Relaxed surfaces of SnSr4Se2S3 (R-3m)

Miller indices refer to the conventional cell with roughly a = 4.3 Å, c = 53.2 Å. A slab's termination, or an adsorbate's site, needn't be the most stable one. Unless it was free, the lattice is the bulk crystal's, which may come from another functional.

A (0001) slab (3 S, 2 Se, 1 Sn and 4 Sr atoms), relaxed in r2SCAN with the first 4 atoms held:
10
Lattice="4.3046 0 0 -2.1523 3.7279 0 0 0 31.2068" pbc="T T F"
Sr 0 0 13.1
S 0 2.485 14.834
Sr 2.152 1.243 16.569
S 0 0 18.303
Se 0 0 8.194
Sn 0 2.485 9.449
Se 2.152 1.243 11.287
Sr 0 2.485 19.984
S 2.152 1.243 21.792
Sr 0 0 23.497

A (0001) slab (3 S, 2 Se, 1 Sn and 4 Sr atoms), relaxed in r2SCAN with the first 4 atoms held:
10
Lattice="4.3046 0 0 -2.1523 3.7279 0 0 0 31.2068" pbc="T T F"
Sr 0 0 13.1
S 0 2.485 14.834
Sr 2.152 1.243 16.569
S 0 0 18.303
Se 0 0 8.094
Sn 0 2.485 9.412
Se 2.152 1.243 11.283
Sr 0 2.485 19.983
S 2.152 1.243 21.789
Sr 0 0 23.506

A (1 0 -1 10) slab (12 S, 8 Se, 4 Sn and 16 Sr atoms), relaxed in r2SCAN with the first 20 atoms held:
40
Lattice="4.3046 0 0 0 21.5938 0 0 0 24.6552" pbc="T T F"
Sr 2.152 19.554 10.749
S 0 0.093 10.767
Sr 2.152 2.227 10.785
S 0 4.361 10.803
Sr 2.152 6.495 10.821
S 0 8.629 10.839
Se 0 12.993 10.807
Sn 2.152 15.158 10.803
Se 0 17.323 10.799
Sr 2.152 10.762 10.858
Sr 0 0.106 13.798
S 2.152 2.239 13.816
Sr 0 4.373 13.834
Se 2.152 19.469 13.848
S 2.152 6.506 13.852
Sr 0 8.64 13.87
S 2.152 10.774 13.888
Sr 0 12.907 13.906
Se 2.152 15.138 13.856
Sn 0 17.303 13.852
Sr 0 0.092 7.81
S 2.152 2.224 7.78
Sr 0 4.351 7.85
S 2.152 6.479 7.815
Se 2.152 10.821 7.816
Sr 0 17.413 7.788
S 2.152 19.554 7.752
Sr 0 8.586 7.877
Se 2.152 15.182 7.885
Sn 0 12.97 7.951
Sn 2.152 19.491 16.705
Se 0 0.046 16.839
Sr 2.152 2.282 16.779
S 0 4.389 16.841
Sr 2.152 6.516 16.806
Sr 2.152 10.775 16.846
Se 0 17.279 16.77
S 0 8.643 16.876
S 0 12.908 16.903
Sr 2.152 15.048 16.868
